Relaxed crystal structures

LiMgPdGe (F-43m), relaxed in r2SCAN:
{"group": "F-43m", "cell": {"a": 6.207}, "sites": [["Ge", "4a", 0, 0, 0], ["Mg", "4b", 0.5, 0.5, 0.5], ["Pd", "4c", 0.25, 0.25, 0.25], ["Li", "4d", 0.75, 0.75, 0.75]]}

Li3MgPd2Ge2 (P-4m2), relaxed in r2SCAN:
{"group": "P-4m2", "cell": {"a": 4.336, "c": 6.104}, "sites": [["Mg", "1a", 0, 0, 0], ["Li", "1c", 0.5, 0.5, 0.5], ["Ge", "1b", 0.5, 0.5, 0], ["Ge", "1d", 0, 0, 0.5], ["Pd", "2g", 0, 0.5, 0.2517], ["Li", "2g", 0, 0.5, 0.7303]]}

Li3Pd2ZnGe2 (P-4m2), relaxed in r2SCAN:
{"group": "P-4m2", "cell": {"a": 4.306, "c": 5.984}, "sites": [["Zn", "1a", 0, 0, 0], ["Li", "1c", 0.5, 0.5, 0.5], ["Ge", "1b", 0.5, 0.5, 0], ["Ge", "1d", 0, 0, 0.5], ["Pd", "2g", 0, 0.5, 0.2435], ["Li", "2g", 0, 0.5, 0.7454]]}

Li3MgPd2Ge2 (I-42d), relaxed in r2SCAN:
{"group": "I-42d", "cell": {"a": 6.119, "c": 12.256}, "sites": [["Mg", "4a", 0, 0, 0], ["Li", "4b", 0, 0, 0.5], ["Ge", "8c", 0, 0, 0.2472], ["Pd", "8d", 0.2529, 0.25, 0.125], ["Li", "8d", 0.7274, 0.25, 0.125]]}

Li3MgPd2Ge2 (R-3m), relaxed in r2SCAN:
{"group": "R-3m", "cell": {"a": 4.349, "c": 21.648}, "sites": [["Mg", "3a", 0, 0, 0], ["Li", "3b", 0, 0, 0.5], ["Li", "6c", 0, 0, 0.1246], ["Ge", "6c", 0, 0, 0.2525], ["Pd", "6c", 0, 0, 0.3794]]}

Li3MgPd2Ge2 (R3m), relaxed in r2SCAN:
{"group": "R3m", "cell": {"a": 4.329, "c": 21.223}, "sites": [["Mg", "3a", 0, 0, 0], ["Pd", "3a", 0, 0, 0.1255], ["Ge", "3a", 0, 0, 0.25], ["Li", "3a", 0, 0, 0.382], ["Li", "3a", 0, 0, 0.5028], ["Pd", "3a", 0, 0, 0.6261], ["Ge", "3a", 0, 0, 0.7523], ["Li", "3a", 0, 0, 0.8723]]}

Li3MgPd2Ge2 (P3m1), relaxed in r2SCAN:
{"group": "P3m1", "cell": {"a": 4.26, "c": 8.298}, "sites": [["Pd", "1a", 0, 0, 0.25], ["Pd", "1a", 0, 0, 0.6328], ["Ge", "1b", "1/3", "2/3", 0.1751], ["Ge", "1c", "2/3", "1/3", 0.695], ["Mg", "1b", "1/3", "2/3", 0.4999], ["Li", "1b", "1/3", "2/3", 0.8411], ["Li", "1c", "2/3", "1/3", 0.0362], ["Li", "1c", "2/3", "1/3", 0.3575]]}
